Relaxed structures from a DFT study of CHCHCHC adsorbed on Ni(111)

They can include metastable forms and reference structures, such as a clean host or a free molecule. Learned potentials proposed many of the starting structures, and made any amorphous part.

A slab (C4H3Ni64, net moment 37.6 μB), relaxed in rev-vdW-DF2 with the first 32 atoms held:
71
Lattice="9.8909 0 0 -4.9455 8.5658 0 0 0 22.5" pbc="T T F"
Ni 0 0 6
Ni 2.473 0 6
Ni 4.946 0 6
Ni 7.418 0 6
Ni -1.236 2.141 6
Ni 1.236 2.141 6
Ni 3.709 2.141 6
Ni 6.182 2.141 6
Ni -2.473 4.283 6
Ni 0 4.283 6
Ni 2.473 4.283 6
Ni 4.946 4.283 6
Ni -3.709 6.424 6
Ni -1.236 6.424 6
Ni 1.236 6.424 6
Ni 3.709 6.424 6
Ni 0 1.428 8.019
Ni 2.473 1.428 8.019
Ni 4.946 1.428 8.019
Ni 7.418 1.428 8.019
Ni -1.236 3.569 8.019
Ni 1.236 3.569 8.019
Ni 3.709 3.569 8.019
Ni 6.182 3.569 8.019
Ni -2.473 5.71 8.019
Ni 0 5.71 8.019
Ni 2.473 5.71 8.019
Ni 4.946 5.71 8.019
Ni -3.709 7.852 8.019
Ni -1.236 7.852 8.019
Ni 1.236 7.852 8.019
Ni 3.709 7.852 8.019
Ni 1.226 0.709 10.036
Ni 3.713 0.717 10.021
Ni 8.65 0.701 10.045
Ni 7.421 2.849 10.026
Ni 0.006 2.852 10.024
Ni 2.477 2.866 10.037
Ni 4.951 2.85 10.027
Ni -1.225 4.997 10.027
Ni 1.249 5 10.031
Ni 3.718 4.999 10.042
Ni 6.185 4.994 10.026
Ni -2.471 7.139 10.022
Ni 0.011 7.139 10.027
Ni 2.488 7.136 10.04
Ni 4.947 7.132 10.038
Ni 6.203 0.697 10.061
Ni 2.482 0 12.017
Ni 4.908 0.023 12.015
Ni 1.248 2.143 12.018
Ni 3.714 2.137 12.024
Ni 6.182 2.148 12.031
Ni -1.232 2.17 12.017
Ni 4.995 4.248 12.026
Ni -2.457 4.277 12.025
Ni -0.014 4.265 12.023
Ni -3.652 6.398 12.02
Ni -1.248 6.427 12.015
Ni 0.034 0.015 12.068
Ni 2.485 4.234 12.117
Ni 1.165 6.458 12.056
Ni 7.384 0.044 12.177
Ni 3.802 6.386 12.158
C 2.415 5.645 13.223
C 3.783 7.864 13.44
H 4.631 8.412 13.949
C 1.805 6.598 14.076
C 2.55 7.834 14.171
H 0.988 6.368 14.766
H 2.332 8.553 14.969

A slab (C4H3Ni64, net moment 37.9 μB), relaxed in rev-vdW-DF2 with the first 32 atoms held:
71
Lattice="9.8909 0 0 -4.9455 8.5658 0 0 0 22.5" pbc="T T F"
Ni 0 0 6
Ni 2.473 0 6
Ni 4.946 0 6
Ni 7.418 0 6
Ni -1.236 2.141 6
Ni 1.236 2.141 6
Ni 3.709 2.141 6
Ni 6.182 2.141 6
Ni -2.473 4.283 6
Ni 0 4.283 6
Ni 2.473 4.283 6
Ni 4.946 4.283 6
Ni -3.709 6.424 6
Ni -1.236 6.424 6
Ni 1.236 6.424 6
Ni 3.709 6.424 6
Ni 0 1.428 8.019
Ni 2.473 1.428 8.019
Ni 4.946 1.428 8.019
Ni 7.418 1.428 8.019
Ni -1.236 3.569 8.019
Ni 1.236 3.569 8.019
Ni 3.709 3.569 8.019
Ni 6.182 3.569 8.019
Ni -2.473 5.71 8.019
Ni 0 5.71 8.019
Ni 2.473 5.71 8.019
Ni 4.946 5.71 8.019
Ni -3.709 7.852 8.019
Ni -1.236 7.852 8.019
Ni 1.236 7.852 8.019
Ni 3.709 7.852 8.019
Ni 1.236 0.699 10.037
Ni 3.713 0.711 10.025
Ni 6.191 0.714 10.021
Ni 8.667 0.702 10.039
Ni 0.005 2.846 10.027
Ni 2.478 2.846 10.027
Ni 7.424 2.858 10.034
Ni -1.242 4.99 10.037
Ni 1.244 4.994 10.025
Ni 3.725 4.981 10.044
Ni 6.18 5.001 10.042
Ni -2.476 7.131 10.04
Ni 0.002 7.135 10.019
Ni 2.485 7.129 10.028
Ni 4.957 7.13 10.028
Ni 4.95 2.87 10.052
Ni 2.517 0.019 12.024
Ni 7.403 0.006 12.017
Ni -1.225 2.131 12.021
Ni 1.242 2.132 12.031
Ni 3.708 2.127 12.028
Ni 6.185 2.103 12.017
Ni 2.434 4.241 12.016
Ni 0.009 4.266 12.019
Ni -1.181 6.437 12.018
Ni 1.218 6.414 12.015
Ni 3.635 6.375 12.042
Ni 0.012 8.562 12.022
Ni 0.009 0.034 12.119
Ni -2.446 4.254 12.068
Ni 4.917 4.232 12.182
Ni -3.613 6.443 12.168
C 4.875 7.18 13.216
C 6.255 4.973 13.456
H 7.107 4.435 13.967
C 4.266 6.228 14.073
C 5.021 5 14.183
H 3.438 6.455 14.751
H 4.801 4.282 14.981

A slab (C4H3Ni64, net moment 37.6 μB), relaxed in rev-vdW-DF2 with the first 32 atoms held:
71
Lattice="9.8909 0 0 -4.9455 8.5658 0 0 0 22.5" pbc="T T F"
Ni 0 0 6
Ni 2.473 0 6
Ni 4.946 0 6
Ni 7.418 0 6
Ni -1.236 2.141 6
Ni 1.236 2.141 6
Ni 3.709 2.141 6
Ni 6.182 2.141 6
Ni -2.473 4.283 6
Ni 0 4.283 6
Ni 2.473 4.283 6
Ni 4.946 4.283 6
Ni -3.709 6.424 6
Ni -1.236 6.424 6
Ni 1.236 6.424 6
Ni 3.709 6.424 6
Ni 0 1.428 8.019
Ni 2.473 1.428 8.019
Ni 4.946 1.428 8.019
Ni 7.418 1.428 8.019
Ni -1.236 3.569 8.019
Ni 1.236 3.569 8.019
Ni 3.709 3.569 8.019
Ni 6.182 3.569 8.019
Ni -2.473 5.71 8.019
Ni 0 5.71 8.019
Ni 2.473 5.71 8.019
Ni 4.946 5.71 8.019
Ni -3.709 7.852 8.019
Ni -1.236 7.852 8.019
Ni 1.236 7.852 8.019
Ni 3.709 7.852 8.019
Ni 1.253 0.709 10.033
Ni 3.701 0.712 10.046
Ni 6.179 0.706 10.034
Ni 8.668 0.709 10.05
Ni 7.433 2.833 10.049
Ni -0.007 2.853 10.006
Ni 2.495 2.856 10.008
Ni -1.24 4.991 10.024
Ni 1.241 4.989 10.032
Ni 3.719 4.992 10.024
Ni 6.185 4.978 10.027
Ni -2.474 7.14 10.044
Ni 0.001 7.138 10.034
Ni 2.482 7.136 10.029
Ni 4.956 7.141 10.037
Ni 4.939 2.834 10.052
Ni 6.198 2.135 12.021
Ni 1.24 2.261 11.978
Ni -0.008 4.326 12.023
Ni 2.49 4.312 12.023
Ni 4.941 4.255 12.033
Ni 7.419 4.256 12.028
Ni -1.226 6.382 12.021
Ni 1.243 6.426 12.03
Ni 3.707 6.404 12.023
Ni 6.18 6.355 12.015
Ni 2.449 8.544 12.026
Ni 3.655 2.148 12.146
Ni -2.446 8.467 12.142
Ni 4.958 8.491 12.093
Ni 0.008 8.553 12.053
Ni -1.226 2.133 12.174
C 0.146 1.458 13.194
C 3.257 0.994 13.595
C 0.728 0.538 14.087
C 2.157 0.329 14.217
H 4.202 0.839 14.153
H 0.1 0.021 14.825
H -2.519 8.17 14.997

A slab (C4H3Ni64, net moment 37.5 μB), relaxed in rev-vdW-DF2 with the first 32 atoms held:
71
Lattice="9.8909 0 0 -4.9455 8.5658 0 0 0 22.5" pbc="T T F"
Ni 0 0 6
Ni 2.473 0 6
Ni 4.946 0 6
Ni 7.418 0 6
Ni -1.236 2.141 6
Ni 1.236 2.141 6
Ni 3.709 2.141 6
Ni 6.182 2.141 6
Ni -2.473 4.283 6
Ni 0 4.283 6
Ni 2.473 4.283 6
Ni 4.946 4.283 6
Ni -3.709 6.424 6
Ni -1.236 6.424 6
Ni 1.236 6.424 6
Ni 3.709 6.424 6
Ni 0 1.428 8.019
Ni 2.473 1.428 8.019
Ni 4.946 1.428 8.019
Ni 7.418 1.428 8.019
Ni -1.236 3.569 8.019
Ni 1.236 3.569 8.019
Ni 3.709 3.569 8.019
Ni 6.182 3.569 8.019
Ni -2.473 5.71 8.019
Ni 0 5.71 8.019
Ni 2.473 5.71 8.019
Ni 4.946 5.71 8.019
Ni -3.709 7.852 8.019
Ni -1.236 7.852 8.019
Ni 1.236 7.852 8.019
Ni 3.709 7.852 8.019
Ni 1.249 0.687 10.021
Ni 3.702 0.717 10.034
Ni 6.173 0.707 10.041
Ni 8.662 0.709 10.025
Ni -0.001 2.86 10.016
Ni 2.476 2.85 10.027
Ni 4.952 2.861 10.011
Ni 7.42 2.859 10.016
Ni 1.241 4.99 10.043
Ni 3.708 4.98 10.037
Ni 6.199 4.997 10.029
Ni 0.003 7.144 10.046
Ni 2.478 7.128 10.032
Ni 4.952 7.12 10.024
Ni -1.21 4.99 10.057
Ni -2.46 7.149 10.069
Ni 1.129 2.026 11.979
Ni 8.595 2.119 12.006
Ni 3.792 2.173 12.047
Ni 6.204 2.161 12.012
Ni -2.441 4.281 12.033
Ni 4.978 4.293 12.018
Ni -3.699 6.412 12.037
Ni -1.222 6.391 12.042
Ni 1.239 6.449 12.032
Ni 3.713 6.404 12.032
Ni 4.894 8.496 12.007
Ni 2.457 8.552 12.026
Ni 4.928 -0.001 12.081
Ni 2.518 4.289 12.117
Ni 0.06 4.261 12.191
Ni -2.491 8.56 12.201
C 1.399 3.393 13.229
C 3.545 1.038 13.515
C 1.314 2.221 14.038
H 4.326 0.512 14.108
C 2.296 1.169 14.192
H 0.423 2.119 14.671
H 2.09 0.474 15.019

A slab (C4H3Ni64, net moment 37.5 μB), relaxed in rev-vdW-DF2 with the first 32 atoms held:
71
Lattice="9.8909 0 0 -4.9455 8.5658 0 0 0 22.5" pbc="T T F"
Ni 0 0 6
Ni 2.473 0 6
Ni 4.946 0 6
Ni 7.418 0 6
Ni -1.236 2.141 6
Ni 1.236 2.141 6
Ni 3.709 2.141 6
Ni 6.182 2.141 6
Ni -2.473 4.283 6
Ni 0 4.283 6
Ni 2.473 4.283 6
Ni 4.946 4.283 6
Ni -3.709 6.424 6
Ni -1.236 6.424 6
Ni 1.236 6.424 6
Ni 3.709 6.424 6
Ni 0 1.428 8.019
Ni 2.473 1.428 8.019
Ni 4.946 1.428 8.019
Ni 7.418 1.428 8.019
Ni -1.236 3.569 8.019
Ni 1.236 3.569 8.019
Ni 3.709 3.569 8.019
Ni 6.182 3.569 8.019
Ni -2.473 5.71 8.019
Ni 0 5.71 8.019
Ni 2.473 5.71 8.019
Ni 4.946 5.71 8.019
Ni -3.709 7.852 8.019
Ni -1.236 7.852 8.019
Ni 1.236 7.852 8.019
Ni 3.709 7.852 8.019
Ni 1.248 0.713 10.03
Ni 3.721 0.711 10.05
Ni 8.658 0.714 10.024
Ni 4.947 2.85 10.03
Ni 0.004 2.852 10.026
Ni 2.474 2.861 10.048
Ni 7.421 2.853 10.034
Ni 1.238 4.991 10.002
Ni 6.182 4.992 10.031
Ni -2.469 7.132 10.03
Ni -0.012 7.142 10.033
Ni 2.489 7.14 10.005
Ni 4.951 7.134 10.026
Ni 6.172 0.699 10.051
Ni -1.231 5.002 10.054
Ni 3.698 4.986 10.05
Ni 2.448 0.001 12.021
Ni 7.438 0.013 12.019
Ni 1.236 2.111 12.027
Ni 6.17 2.124 12.035
Ni 8.649 2.133 12.027
Ni 3.711 2.151 12.031
Ni 4.941 4.271 12.035
Ni 7.402 4.271 12.028
Ni 3.743 6.433 12.018
Ni 6.175 6.41 12.027
Ni 1.28 6.455 11.982
Ni 4.943 8.563 12.026
Ni -0.026 4.249 12.072
Ni -1.263 6.441 12.115
Ni 2.465 4.28 12.173
Ni 0.013 8.524 12.176
C 1.164 5.09 13.228
C -0.7 7.455 13.679
H -1.389 8.187 14.144
C 0.798 5.571 14.5
C -0.069 6.658 14.679
H 1.212 5.082 15.39
H -0.303 6.912 15.721
